Relaxed point defects in Pr3BiO4Br4 (P4mm)

Each is one defect in a periodic cell, named by the atoms that it adds and removes. Nearby atoms may have rearranged, and its site needn't be the most stable one. Unless it was free, the lattice is the bulk crystal's, which may come from another functional.

One interstitial Bi atom (Bi5Br16O16Pr12, charge +3), loosely relaxed in r2SCAN+rVV10:
49
Lattice="5.7247 5.7247 -7.5941 5.7247 -5.7247 -7.5941 -5.7247 5.7247 -7.5941" pbc="T T T"
Br 8.582 2.848 -18.789
Br 5.621 5.615 -18.833
Br 2.869 8.577 -18.804
Bi 2.835 2.845 -17.002
Br 5.642 2.851 -16.728
Br 2.865 5.662 -16.671
Pr 0.006 5.709 -15.193
Pr 5.722 5.708 -15.191
Bi 8.587 2.853 -15.072
Bi 2.864 8.575 -15.072
Bi 2.872 2.855 -14.159
O 7.163 1.477 -13.99
O 7.163 4.225 -13.987
O 1.49 7.154 -13.98
O 4.237 7.154 -13.978
O 1.37 1.354 -13.672
O 4.363 1.354 -13.663
O 1.369 4.348 -13.668
O 4.365 4.35 -13.658
Pr 8.59 0.035 -12.867
Pr 0.045 8.578 -12.858
Pr 2.864 -0.142 -12.527
Pr 5.86 2.849 -12.523
Pr -0.126 2.85 -12.533
Pr 2.862 5.842 -12.525
Br 5.833 -0.111 -11.237
Br 2.861 2.854 -11.216
Br -0.103 5.814 -11.235
Br 2.863 -0.03 -9.154
Br -0.021 2.846 -9.177
Br 5.75 2.849 -9.178
Br 2.861 5.737 -9.159
Br 5.766 -2.874 -9.142
Br -2.862 5.762 -9.077
Bi 2.864 2.848 -7.627
Pr -0.002 5.718 -7.599
Pr 5.729 5.718 -7.6
O 1.439 1.424 -6.496
O 4.29 1.423 -6.497
O 1.441 4.278 -6.499
O 4.288 4.278 -6.5
O 4.289 -4.247 -6.397
O 4.289 -1.499 -6.396
O -4.234 4.273 -6.389
O -1.488 4.273 -6.388
Pr 2.865 -0.056 -5.272
Pr -0.04 2.854 -5.265
Br 2.87 2.853 -4.391
Br 0.11 0.091 -3.639

One interstitial Bi atom (Bi5Br16O16Pr12, charge +4, atomic moments summing to 0.9 μB), relaxed in r2SCAN+rVV10:
49
Lattice="5.7247 5.7247 -7.5941 5.7247 -5.7247 -7.5941 -5.7247 5.7247 -7.5941" pbc="T T T"
Br 5.634 5.637 -18.856
Br 8.587 2.851 -18.764
Br 2.864 8.579 -18.788
Bi 2.86 2.854 -16.87
Br 5.646 2.848 -16.805
Br 2.862 5.659 -16.713
Bi 8.588 2.851 -15.087
Bi 2.863 8.577 -15.086
O 7.164 1.473 -14
Bi 2.864 2.85 -14.017
O 7.164 4.23 -14
O 1.484 7.158 -13.987
O 4.242 7.157 -13.987
O 1.372 1.356 -13.702
O 4.356 1.355 -13.7
O 1.372 4.345 -13.705
O 4.355 4.346 -13.703
Pr 8.588 0.034 -12.846
Pr 0.044 8.575 -12.83
Pr 2.863 -0.191 -12.53
Pr -0.174 2.851 -12.535
Pr 5.901 2.852 -12.534
Pr 2.863 5.892 -12.531
Br 5.816 -0.088 -11.262
Br -0.089 5.784 -11.265
Br 2.862 2.853 -11.239
Br 5.8 -2.875 -9.212
Br 2.863 -0.02 -9.158
Br -0.013 2.85 -9.179
Br 5.738 2.85 -9.179
Br 2.863 5.726 -9.159
Br -2.862 5.774 -9.118
Pr 0.021 0.011 -7.623
Pr 5.705 0.012 -7.622
Bi 2.863 2.851 -7.602
Pr 0.021 5.692 -7.622
Pr 5.706 5.691 -7.623
O 1.449 1.437 -6.458
O 4.277 1.438 -6.457
O 1.449 4.265 -6.457
O 4.278 4.265 -6.457
O 4.287 -4.252 -6.406
O 4.287 -1.495 -6.407
O -4.241 4.269 -6.393
O -1.482 4.269 -6.393
Pr 2.863 -0.056 -5.252
Pr -0.042 2.85 -5.236
Br 2.864 2.851 -4.258
Br 0.092 0.061 -3.67

One interstitial Bi atom (Bi5Br16O16Pr12, charge +2, atomic moments summing to 0.9 μB), loosely relaxed in r2SCAN+rVV10:
49
Lattice="5.7247 5.7247 -7.5941 5.7247 -5.7247 -7.5941 -5.7247 5.7247 -7.5941" pbc="T T T"
Br 8.579 2.852 -18.809
Br 5.616 5.611 -18.819
Br 2.867 8.574 -18.821
Bi 2.824 2.838 -16.913
Br 5.653 2.852 -16.725
Br 2.864 5.671 -16.673
Pr 0.011 5.706 -15.2
Pr 5.717 5.704 -15.199
Bi 8.585 2.852 -15.074
Bi 2.865 8.576 -15.081
Bi 2.875 2.854 -14.064
O 7.176 1.476 -13.99
O 7.176 4.227 -13.989
O 1.492 7.167 -13.987
O 4.237 7.168 -13.984
O 1.308 1.292 -13.683
O 4.428 1.286 -13.672
O 1.306 4.412 -13.68
O 4.43 4.418 -13.669
Pr 8.591 0.025 -12.869
Pr 0.04 8.577 -12.865
Pr 2.863 -0.133 -12.554
Pr -0.116 2.851 -12.558
Pr 5.85 2.851 -12.551
Pr 2.863 5.838 -12.552
Br 5.84 -0.118 -11.218
Br -0.11 5.817 -11.226
Br 2.863 2.852 -11.106
Br 2.862 -0.051 -9.152
Br -0.034 2.849 -9.181
Br 5.765 2.852 -9.185
Br 2.864 5.752 -9.158
Br 5.738 -2.873 -9.14
Br -2.86 5.741 -9.077
Bi 2.865 2.851 -7.622
Pr -5.714 5.722 -7.605
Pr -0.007 5.723 -7.605
O 1.433 1.419 -6.511
O 4.297 1.418 -6.514
O 1.434 4.284 -6.512
O 4.296 4.285 -6.515
O 4.277 -4.247 -6.398
O 4.277 -1.499 -6.398
O -4.233 4.261 -6.393
O -1.487 4.26 -6.391
Pr 2.866 -0.046 -5.275
Pr -0.033 2.852 -5.271
Br 2.875 2.855 -4.41
Br 0.117 0.098 -3.627

O in place of one Br atom (Bi4Br15O17Pr12, charge -1), loosely relaxed in r2SCAN+rVV10:
48
Lattice="5.7247 5.7247 -7.5941 5.7247 -5.7247 -7.5941 -5.7247 5.7247 -7.5941" pbc="T T T"
Br 2.857 2.851 -18.896
Br 8.595 2.853 -18.916
Br 5.717 5.72 -18.882
Br 2.85 8.585 -18.902
Br 5.736 2.854 -16.789
Br 2.85 5.734 -16.757
Bi 8.567 2.861 -15.068
Bi 2.862 8.581 -15.059
Bi 2.868 2.865 -14.751
O 4.395 1.305 -14.058
O 4.404 4.414 -14.071
O 1.333 1.338 -13.998
O 7.176 1.441 -13.995
O 9.985 1.446 -13.985
O 1.325 4.382 -14.006
O 1.448 7.172 -13.988
O 1.45 9.994 -13.99
Pr 0.047 2.861 -12.751
Pr 5.605 2.865 -12.759
Pr 2.879 5.627 -12.755
Pr 8.58 0.013 -12.736
Pr 2.875 0.072 -12.749
Pr 0.021 8.588 -12.729
O 2.97 2.875 -12.493
Br 5.727 -0.006 -11.292
Br -0.005 5.726 -11.285
Br 0.125 2.863 -9.282
Br 5.61 2.86 -9.26
Br 5.722 -2.869 -9.168
Br 2.879 0.112 -9.239
Br 2.873 5.613 -9.239
Br -2.874 5.723 -9.16
Pr 0.032 0.026 -7.722
Pr 5.704 0.012 -7.687
Pr 0.03 5.695 -7.715
Pr 5.705 5.707 -7.681
Bi 2.869 2.86 -7.455
O 1.452 -1.445 -6.403
O 4.26 -1.449 -6.393
O 1.446 1.442 -6.394
O 4.284 1.44 -6.382
O -1.442 1.452 -6.408
O -1.443 4.266 -6.409
O 1.446 4.279 -6.393
O 4.282 4.28 -6.384
Pr -0.018 2.86 -5.152
Pr 2.853 -0.019 -5.145
Br 0.003 0.001 -3.698

O in place of one Pr atom (Bi4Br16O17Pr11, charge +1, atomic moments summing to 1.7 μB), loosely relaxed in r2SCAN+rVV10:
48
Lattice="5.7247 5.7247 -7.5941 5.7247 -5.7247 -7.5941 -5.7247 5.7247 -7.5941" pbc="T T T"
Br 8.548 2.88 -19.004
Br 2.896 2.889 -18.897
Br 5.642 5.722 -18.887
Br 5.76 2.875 -16.823
Br 2.849 5.725 -16.685
Bi 3.052 2.979 -15.176
O 4.353 1.602 -14.15
O 1.444 1.11 -14.089
O 7.195 1.456 -13.995
O 1.447 4.179 -13.995
O 4.309 4.333 -14.034
O 4.31 7.114 -14.033
O 1.446 7.271 -13.994
O 7.166 4.278 -13.945
O 2.047 0.002 -13.565
Pr 8.602 -0.002 -12.765
Pr 2.837 5.723 -12.759
Pr -0.023 2.827 -12.7
Pr 5.699 2.807 -12.714
Pr -0.025 8.62 -12.699
Br 5.775 -0.002 -11.361
Br 2.823 2.843 -11.412
Br -2.829 2.834 -11.303
Br -0.03 5.722 -11.339
Br 5.643 5.721 -11.292
Br 5.687 -2.856 -9.17
Br 0.036 2.842 -9.227
Br 5.687 2.847 -9.17
Br -2.923 5.725 -9.19
Br 2.71 5.723 -9.22
Br 2.917 0.002 -9.088
Pr 5.44 5.724 -8.014
Pr 0.086 -0.002 -7.677
Pr 5.698 -0.002 -7.62
Bi -2.672 2.744 -7.579
Pr -0.071 5.724 -7.606
Bi 2.843 -2.814 -7.457
Bi 2.842 2.811 -7.453
O -1.374 4.123 -6.551
O 4.329 -4.287 -6.479
O 4.331 4.285 -6.48
O -4.278 4.618 -6.49
O 1.441 1.443 -6.352
O 1.469 4.266 -6.401
O 4.28 -1.454 -6.339
O 4.28 1.451 -6.339
Pr 2.84 -0.001 -5.087
Pr -0.024 2.915 -5.119

O in place of one Pr atom (Bi4Br16O17Pr11, charge +3, atomic moments summing to 3.3 μB), loosely relaxed in r2SCAN+rVV10:
48
Lattice="5.7247 5.7247 -7.5941 5.7247 -5.7247 -7.5941 -5.7247 5.7247 -7.5941" pbc="T T T"
Br 5.669 5.72 -18.905
Br 5.742 2.844 -16.826
Br 2.8 5.73 -16.822
Pr 5.615 5.717 -15.385
Bi 8.456 2.958 -15.203
Bi 2.796 2.782 -15.034
Bi 2.812 8.634 -15.017
O 10.642 0.007 -14.595
O 4.219 4.245 -14.08
O 7.118 4.295 -14.135
O 4.223 7.191 -14.068
O 10.092 1.123 -14.006
O 4.335 1.458 -14.03
O 7.258 1.459 -13.993
O 1.432 4.292 -14.017
O 1.432 7.136 -14.008
O 1.574 1.575 -13.789
O 1.607 9.836 -13.727
Pr 5.728 2.894 -12.787
Pr 2.852 5.704 -12.755
Pr 2.888 0.027 -12.712
Pr 0.045 2.89 -12.717
Pr 0.021 8.531 -12.715
Pr 8.398 0.007 -12.508
Br -2.85 2.895 -11.369
Br -0.073 5.726 -11.397
Br -2.853 8.558 -11.378
Br 5.646 0.008 -11.291
Br 2.936 8.488 -11.269
Br 2.975 2.935 -11.237
Br 2.767 5.805 -9.329
Br 2.835 -0.007 -9.206
Br 0.011 2.878 -9.226
Br 5.829 -2.848 -9.127
Br 5.884 2.895 -9.07
Br -2.82 5.747 -9.039
Pr 5.74 -0.009 -7.718
Pr 0.029 5.733 -7.722
Bi 2.719 2.762 -7.63
O 4.238 -1.55 -6.461
O 1.397 1.434 -6.547
O 4.228 1.549 -6.47
O -1.391 4.269 -6.437
O 1.544 4.272 -6.411
O 4.381 4.611 -6.419
Pr 2.832 -0.009 -5.26
Pr 0.008 2.838 -5.2
Br 0.013 0.009 -3.849

O in place of one Pr atom (Bi4Br16O17Pr11, charge -1), loosely relaxed in r2SCAN+rVV10:
48
Lattice="5.7247 5.7247 -7.5941 5.7247 -5.7247 -7.5941 -5.7247 5.7247 -7.5941" pbc="T T T"
Br 2.863 2.902 -18.908
Br 2.862 8.571 -18.9
Br 5.776 2.91 -16.846
Br 2.862 5.712 -16.763
Pr 5.711 0.108 -15.27
Bi 2.863 8.335 -15.319
Bi 2.862 2.794 -15.09
O 1.339 1.561 -14.167
O 4.387 1.562 -14.168
O 1.438 7.198 -14.063
O 7.188 1.467 -13.993
O 1.429 4.337 -14.009
O 4.296 4.336 -14.01
O 2.861 -0.725 -13.568
Pr 2.863 5.71 -12.769
Pr 8.587 0.017 -12.75
Pr 0.078 2.827 -12.749
Pr 5.647 2.827 -12.749
Pr 0.067 8.618 -12.688
Br 0.003 0.01 -11.361
Br 5.723 0.011 -11.362
Br 2.861 8.475 -11.358
Br 2.861 2.941 -11.341
Br 0.028 5.745 -11.289
Br 5.699 5.745 -11.29
Br 5.674 -2.813 -9.251
Br -2.862 5.744 -9.225
Br -0.009 2.893 -9.116
Br 5.735 2.892 -9.116
Br 2.861 5.721 -9.059
Br 2.862 0.052 -9.044
Pr 5.739 -5.616 -7.679
Pr 0.052 -0.018 -7.645
Pr 5.673 -0.018 -7.646
Bi 2.863 -2.832 -7.466
Bi 2.863 2.863 -7.41
O -1.437 1.473 -6.469
O -4.047 4.284 -6.498
O -1.679 4.28 -6.496
O 4.263 -4.259 -6.399
O 1.445 -1.443 -6.351
O 4.281 -1.443 -6.351
O 1.366 4.291 -6.37
O 4.358 4.291 -6.371
O 1.43 1.466 -6.313
O 4.296 1.466 -6.314
Pr 2.863 -0.002 -5.104
Pr -0.065 2.892 -5.092

O in place of one Pr atom (Bi4Br16O17Pr11, charge -3), loosely relaxed in r2SCAN+rVV10:
48
Lattice="5.7247 5.7247 -7.5941 5.7247 -5.7247 -7.5941 -5.7247 5.7247 -7.5941" pbc="T T T"
Br 2.899 2.867 -18.908
Br 5.613 5.803 -18.752
Br 5.818 2.878 -16.798
Br 2.806 5.694 -16.788
Pr 5.646 0.022 -15.16
Pr 0.027 0.137 -15.217
Bi 2.886 2.839 -15.091
O 1.225 9.675 -14.642
O 1.324 1.699 -14.181
O 4.352 1.575 -14.118
O 4.327 4.331 -14.011
O 1.464 4.372 -13.993
O 1.533 7.169 -14.031
O 7.191 1.472 -13.942
O 1.297 -0.87 -13.447
Pr 2.896 5.74 -12.771
Pr 0.118 8.697 -12.757
Pr 8.584 0.017 -12.69
Pr 5.653 2.836 -12.727
Pr 0.09 2.874 -12.718
Br 5.705 -0.027 -11.437
Br 2.857 2.961 -11.362
Br 2.9 8.514 -11.382
Br -2.848 2.913 -11.289
Br 0.029 5.777 -11.31
Br 5.655 2.756 -9.326
Br 5.679 -2.78 -9.243
Br 0.104 2.897 -9.218
Br -2.833 5.778 -9.185
Br 2.898 -0.004 -9.061
Br 2.865 5.767 -9.069
Pr 0.07 -0.033 -7.691
Bi -2.679 2.757 -7.664
Pr 5.755 0.036 -7.636
Bi 2.906 2.914 -7.46
Bi 2.873 -2.847 -7.428
O -1.4 4.115 -6.593
O -1.368 1.376 -6.475
O 4.308 -1.417 -6.354
O 1.473 1.464 -6.389
O 4.327 1.498 -6.38
O 1.462 4.292 -6.373
O 4.258 4.326 -6.366
O 4.259 -4.237 -6.312
O 1.463 -1.436 -6.35
Pr 2.895 0.044 -5.162
Pr -0.051 2.902 -5.185
Br 0.026 0.029 -3.694

O in place of one Pr atom (Bi4Br16O17Pr11, charge -5), loosely relaxed in r2SCAN+rVV10:
48
Lattice="5.7247 5.7247 -7.5941 5.7247 -5.7247 -7.5941 -5.7247 5.7247 -7.5941" pbc="T T T"
O 5.376 5.832 -20.557
Br 2.946 2.971 -18.948
Br 5.743 2.559 -16.832
Br 2.795 5.765 -16.665
Bi 2.94 2.852 -15.137
Pr 0.077 5.746 -15.098
O 1.465 1.572 -14.334
O 1.455 9.921 -14.245
O 7.224 1.491 -14.09
O 4.382 1.564 -14.137
O 1.512 4.265 -13.973
O 4.321 4.318 -13.948
O 1.489 7.209 -13.902
Pr 8.776 0.033 -12.967
Pr 0.081 2.508 -12.842
Pr 5.716 2.786 -12.78
Pr 0.094 8.968 -12.763
Pr 2.86 5.714 -12.694
Br 5.899 0.018 -11.484
Br 2.892 -2.842 -11.352
Br -2.767 2.773 -11.372
Br 2.87 2.806 -11.392
Br 0.021 5.605 -11.424
Br 0.232 -0.156 -10.418
Br 5.771 -2.762 -9.341
Br 5.771 2.8 -9.306
Br -2.797 5.701 -9.298
Br 2.843 5.692 -9.268
Br 0.029 2.931 -9.166
Br 3.22 0.045 -9.064
Pr -5.653 5.734 -7.675
Bi 2.827 -2.75 -7.646
Pr 0.006 0.021 -7.55
Bi 2.862 2.778 -7.577
Pr -0.037 5.707 -7.597
Bi -2.807 2.896 -7.473
O 4.179 -4.121 -6.78
O 4.218 4.154 -6.687
O -1.345 4.167 -6.499
O 1.508 4.244 -6.468
O 4.3 -1.476 -6.401
O 1.47 -1.43 -6.366
O -1.413 1.418 -6.321
O 1.481 1.44 -6.336
O 4.32 1.494 -6.333
Pr 2.958 -0.009 -5.162
Pr 0 2.94 -5.145
Br 0.053 -0.007 -3.724

O in place of one Pr atom (Bi4Br16O17Pr11, charge +2, atomic moments summing to 0.8 μB), loosely relaxed in r2SCAN+rVV10:
48
Lattice="5.7247 5.7247 -7.5941 5.7247 -5.7247 -7.5941 -5.7247 5.7247 -7.5941" pbc="T T T"
Br 2.897 2.917 -18.899
Br 5.63 5.722 -18.899
Br 2.897 8.53 -18.895
Br 5.76 2.863 -16.775
Br 2.837 5.724 -16.668
Bi 3.013 2.965 -15.124
O 1.442 1.151 -14.162
O 4.347 1.597 -14.129
O 7.196 1.467 -14.009
O 1.445 4.178 -13.989
O 4.298 4.321 -14.012
O 4.297 7.125 -14.013
O 1.446 7.27 -13.989
O 2.03 0.002 -13.578
Pr 8.608 -0.002 -12.788
Pr -0.02 2.808 -12.708
Pr 5.714 2.818 -12.688
Pr 2.838 5.723 -12.726
Pr -0.019 8.639 -12.709
Br 2.81 -2.779 -11.434
Br 5.748 -0.001 -11.399
Br 2.813 2.774 -11.434
Br -0.014 5.722 -11.338
Br 5.66 5.722 -11.299
Br 5.711 -2.847 -9.18
Br 5.708 2.842 -9.182
Br 0.037 2.855 -9.183
Br -2.904 5.726 -9.218
Br 2.727 5.725 -9.246
Br 2.891 -0.002 -9.061
Pr 5.475 5.724 -8.038
Pr 0.07 -0.002 -7.659
Pr 5.692 -0.001 -7.616
Pr -0.053 5.723 -7.628
Bi -2.709 2.756 -7.532
Bi 2.848 -2.803 -7.438
Bi 2.848 2.8 -7.439
O -4.282 4.583 -6.567
O 4.33 -4.277 -6.51
O -1.378 4.127 -6.535
O 4.33 4.274 -6.512
O 1.47 4.255 -6.416
O 4.28 -1.459 -6.336
O 1.449 -1.443 -6.34
O 1.448 1.441 -6.341
O 4.28 1.456 -6.337
Pr 2.86 -0.001 -5.058
Pr -0.013 2.905 -5.095

O in place of one Pr atom (Bi4Br16O17Pr11, charge +4, atomic moments summing to 0.8 μB), loosely relaxed in r2SCAN+rVV10:
48
Lattice="5.7247 5.7247 -7.5941 5.7247 -5.7247 -7.5941 -5.7247 5.7247 -7.5941" pbc="T T T"
Br 5.643 5.721 -18.893
Br 5.719 2.805 -16.826
Br 2.789 5.758 -16.825
Pr 5.603 5.736 -15.446
Bi 8.453 2.972 -15.253
Bi 2.785 2.844 -14.965
O 10.661 -0.039 -14.581
O 7.121 4.294 -14.192
O 4.172 7.264 -14.165
O 7.279 1.443 -14.052
O 4.227 4.285 -14.071
O 10.122 1.078 -14.018
O 4.332 1.446 -14.018
O 1.421 4.349 -13.988
O 1.436 7.214 -14.018
O 1.653 1.676 -13.598
Pr 5.75 2.901 -12.831
Pr 2.855 5.77 -12.764
Pr 2.873 -0.009 -12.656
Pr 0.003 2.936 -12.692
Pr 0.008 8.573 -12.67
Pr 8.397 -0.008 -12.513
Br -0.066 5.751 -11.41
Br -2.861 8.534 -11.357
Br 5.648 0.001 -11.304
Br 2.985 -2.937 -11.228
Br 2.97 3.102 -11.15
Br 2.837 5.509 -9.412
Br 2.835 0.022 -9.223
Br -0.006 2.872 -9.235
Br 5.94 -2.924 -9.087
Br 6.033 2.859 -9.103
Br -2.825 5.447 -9.077
Pr 5.731 0.009 -7.723
Pr 0.021 5.708 -7.719
Bi 2.713 2.747 -7.597
Bi -2.989 3.007 -7.373
O 1.363 1.416 -6.551
O 4.22 -1.551 -6.495
O 4.234 1.55 -6.452
O -1.437 4.265 -6.436
O 1.51 4.26 -6.395
O 4.366 4.583 -6.41
O -4.191 4.195 -6.162
Pr 2.823 -0.001 -5.272
Pr -0.003 2.836 -5.193
Br 2.876 -2.858 -3.851
Br 0.025 0.005 -3.861

O in place of one Pr atom (Bi4Br16O17Pr11, charge -2, atomic moments summing to 0.9 μB), loosely relaxed in r2SCAN+rVV10:
48
Lattice="5.7247 5.7247 -7.5941 5.7247 -5.7247 -7.5941 -5.7247 5.7247 -7.5941" pbc="T T T"
Br 2.894 2.859 -18.892
Br 5.575 5.769 -18.751
Br 5.806 2.876 -16.827
Br 2.808 5.719 -16.759
Pr 5.677 0.012 -15.193
Bi 2.918 2.823 -15.119
O 1.427 9.89 -14.396
O 1.333 1.608 -14.238
O 4.368 1.563 -14.151
O 7.199 1.457 -13.964
O 9.987 1.457 -13.97
O 1.442 4.336 -14.009
O 4.304 4.319 -14.019
O 1.471 7.224 -14.028
O 1.4 -0.58 -13.397
Pr 0.065 2.84 -12.759
Pr 2.868 5.734 -12.791
Pr 8.595 0.015 -12.703
Pr 5.656 2.82 -12.745
Pr 0.047 8.629 -12.726
Br 5.759 0 -11.383
Br 2.855 2.963 -11.372
Br 2.861 8.525 -11.41
Br -2.852 2.889 -11.293
Br 0.009 5.752 -11.32
Br 5.649 -2.799 -9.256
Br 5.678 2.848 -9.219
Br 0.094 2.858 -9.229
Br -2.85 5.735 -9.212
Br 2.842 5.748 -9.122
Br 2.893 0.022 -9.049
Pr 0.057 -0.038 -7.682
Pr 5.737 0.026 -7.644
Bi -2.626 2.766 -7.629
Bi 2.855 -2.842 -7.45
Bi 2.888 2.88 -7.446
O -1.343 4.124 -6.581
O -1.383 1.382 -6.458
O 1.449 -1.445 -6.364
O 4.291 -1.436 -6.369
O 1.463 1.452 -6.377
O 1.494 4.285 -6.367
O 4.321 4.305 -6.377
O 4.312 1.477 -6.343
Pr -0.032 2.909 -5.153
Pr 2.873 0.008 -5.147
Br 0.001 0.018 -3.708
Pr -0.071 0.105 -0.142

O in place of one Pr atom (Bi4Br16O17Pr11, charge -4, atomic moments summing to 0.8 μB), relaxed in r2SCAN+rVV10:
48
Lattice="5.7247 5.7247 -7.5941 5.7247 -5.7247 -7.5941 -5.7247 5.7247 -7.5941" pbc="T T T"
Br 2.915 2.839 -18.93
Br 2.927 5.779 -16.854
Br 5.762 2.551 -16.824
Pr 0.08 5.739 -15.277
Bi 2.923 2.798 -15.167
Pr 0.099 0.009 -15.073
O 1.446 1.609 -14.217
O 4.385 1.551 -14.155
O 7.219 1.477 -14.051
O 1.515 4.322 -14.093
O 4.34 4.32 -14.077
O 1.421 9.887 -14.051
O 1.488 7.14 -14
Pr 8.674 0.077 -12.788
Pr 0.055 2.792 -12.839
Pr 5.697 2.826 -12.828
Pr 2.908 5.693 -12.808
Pr 0.099 8.618 -12.728
O -0.489 0.533 -12.57
Br 5.815 0.035 -11.429
Br -2.858 2.923 -11.381
Br 2.898 2.904 -11.424
Br 0.021 5.639 -11.395
Br 2.936 8.435 -11.357
Br 0.469 -0.443 -10.747
Br 5.753 -2.804 -9.317
Br 0.055 2.809 -9.276
Br 5.742 2.869 -9.227
Br -2.845 5.693 -9.187
Br 2.886 5.66 -9.152
Br 3.102 0.093 -9.052
Pr 0.029 0.028 -7.702
Bi 2.844 -2.821 -7.646
Pr -0.024 5.696 -7.589
Bi -2.833 2.946 -7.465
Bi 2.913 2.884 -7.5
O 4.188 -4.157 -6.667
O 1.462 -1.434 -6.47
O 4.311 -1.443 -6.485
O -1.327 4.154 -6.512
O -1.396 1.408 -6.434
O 1.474 1.454 -6.415
O 4.345 1.457 -6.393
O 4.27 4.214 -6.402
O 1.506 4.264 -6.399
Pr 2.914 -0.012 -5.258
Pr -0.005 2.892 -5.164
Br 0.055 -0.018 -3.765

O in place of one Bi atom (Bi3Br16O17Pr12, charge +1, atomic moments summing to 1.7 μB), loosely relaxed in r2SCAN+rVV10:
48
Lattice="5.7247 5.7247 -7.5941 5.7247 -5.7247 -7.5941 -5.7247 5.7247 -7.5941" pbc="T T T"
Br 2.923 2.862 -18.954
Br 5.823 2.861 -16.776
Br 2.866 5.661 -16.704
Pr 5.709 5.693 -15.307
O 2.06 2.864 -14.597
O 7.256 1.454 -14.054
O 1.435 7.083 -14.072
O 1.472 1.737 -14.027
O 1.469 3.99 -14.028
O 4.446 1.269 -13.883
O 4.445 4.459 -13.882
Pr 0.023 8.59 -12.855
Pr 2.986 -0.028 -12.788
Pr 8.595 -0.035 -12.793
Pr 5.686 2.863 -12.849
Pr 2.985 5.756 -12.788
Pr -0.209 2.864 -12.49
Br 0.034 0.001 -11.383
Br 2.788 2.863 -11.383
Br 0.036 5.728 -11.383
Br 5.795 -0.035 -11.264
Br 8.5 2.864 -11.286
Br 5.633 -2.861 -9.19
Br 2.882 -0.002 -9.211
Br -0.047 2.863 -9.234
Br 5.672 2.864 -9.227
Br 2.882 5.737 -9.212
Br -2.857 5.795 -9.113
Pr 5.674 0.035 -7.808
Pr 5.675 5.694 -7.808
Pr -0.016 5.761 -7.713
Bi 2.832 2.865 -7.555
Bi 2.9 -2.859 -7.495
Bi -2.831 2.865 -7.54
O 1.53 -1.449 -6.46
O 4.281 1.449 -6.499
O -1.428 4.234 -6.451
O 4.281 4.281 -6.5
O -4.289 4.371 -6.478
O 4.362 -4.28 -6.385
O 4.361 -1.44 -6.383
O 1.45 1.446 -6.449
O -1.428 1.494 -6.45
O 1.451 4.285 -6.448
Pr 2.869 0.04 -5.199
Pr 0.032 2.865 -5.183
Br -2.86 2.864 -3.805
Br 0.071 0.04 -3.671

O in place of one Bi atom (Bi3Br16O17Pr12, charge +3, atomic moments summing to 1.7 μB), loosely relaxed in r2SCAN+rVV10:
48
Lattice="5.7247 5.7247 -7.5941 5.7247 -5.7247 -7.5941 -5.7247 5.7247 -7.5941" pbc="T T T"
Br 2.905 2.865 -18.886
Br 2.786 8.591 -18.879
Br 5.959 2.867 -16.794
Br 2.858 5.734 -16.744
Pr 5.737 5.708 -15.336
O 2.022 2.86 -14.638
O 7.272 1.463 -14.06
O 1.466 1.741 -14.055
O 1.466 3.979 -14.054
O 1.447 7.116 -14.081
O 4.473 1.267 -13.881
O 4.473 4.461 -13.88
Pr 2.973 -0.019 -12.786
Pr 8.592 -0.048 -12.766
Pr 5.711 2.864 -12.814
Pr 2.974 5.746 -12.786
Pr 0.002 8.59 -12.829
Pr -0.187 2.863 -12.463
Br 0.033 -0.007 -11.394
Br 2.797 2.862 -11.379
Br 0.036 5.735 -11.393
Br 5.79 -0.047 -11.272
Br 5.454 -2.861 -9.184
Br 2.89 -0.009 -9.223
Br -0.051 2.862 -9.234
Br 5.681 2.864 -9.227
Br -2.864 5.719 -9.155
Br 2.891 5.74 -9.225
Pr 5.66 0.041 -7.807
Pr 5.662 5.69 -7.808
Pr 0.013 5.748 -7.744
Bi -2.851 2.863 -7.505
Bi 2.841 2.865 -7.521
Bi 2.933 -2.858 -7.433
O 1.547 -1.457 -6.463
O 4.281 1.45 -6.484
O -1.44 1.493 -6.472
O -1.44 4.236 -6.475
O -4.277 4.337 -6.488
O 4.282 4.281 -6.486
O 4.339 -4.264 -6.376
O 4.339 -1.455 -6.374
O 1.451 1.451 -6.444
O 1.45 4.28 -6.445
Pr 2.868 0.054 -5.169
Pr 0.035 2.866 -5.176
Br -2.865 2.869 -3.841
Br 0.064 0.051 -3.676

O in place of one Bi atom (Bi3Br16O17Pr12, charge -1), loosely relaxed in r2SCAN+rVV10:
48
Lattice="5.7247 5.7247 -7.5941 5.7247 -5.7247 -7.5941 -5.7247 5.7247 -7.5941" pbc="T T T"
Br 2.92 2.865 -18.966
Br 5.777 2.863 -16.75
Br 2.872 5.706 -16.729
Pr 5.705 5.681 -15.302
O 2.137 2.864 -14.496
O 1.437 7.09 -14.07
O 7.245 1.446 -14.048
O 1.417 1.674 -14.001
O 1.416 4.055 -13.998
O 4.459 1.266 -13.89
O 4.46 4.462 -13.889
Pr 5.678 2.864 -12.862
Pr 0.021 8.59 -12.869
Pr 2.956 0.04 -12.828
Pr 8.587 -0.02 -12.799
Pr 2.956 5.688 -12.827
Pr -0.151 2.863 -12.593
Br 0.023 -0.008 -11.376
Br 0.024 5.735 -11.377
Br 2.849 8.59 -11.404
Br 5.77 -0.04 -11.266
Br 2.848 2.864 -11.337
Br 8.523 2.864 -11.32
Br 5.685 -2.859 -9.202
Br 2.891 0.003 -9.193
Br -0.032 2.863 -9.244
Br 5.709 2.863 -9.201
Br 2.89 5.729 -9.195
Br -2.85 5.751 -9.136
Pr 5.714 -0.042 -7.779
Pr -0.021 5.773 -7.708
Bi 2.873 -2.859 -7.535
Bi -2.835 2.864 -7.542
Bi 2.852 2.865 -7.543
O 1.52 -1.44 -6.452
O 4.286 1.438 -6.493
O 4.286 4.292 -6.494
O -4.289 4.365 -6.477
O 4.326 -4.288 -6.393
O 4.326 -1.433 -6.392
O 1.449 1.449 -6.446
O -1.434 1.489 -6.449
O -1.434 4.239 -6.45
O 1.448 4.281 -6.447
Pr 2.862 0.024 -5.203
Pr 0.016 2.865 -5.184
Br 0.045 0.041 -3.671
Pr -0.01 0.047 -0.186
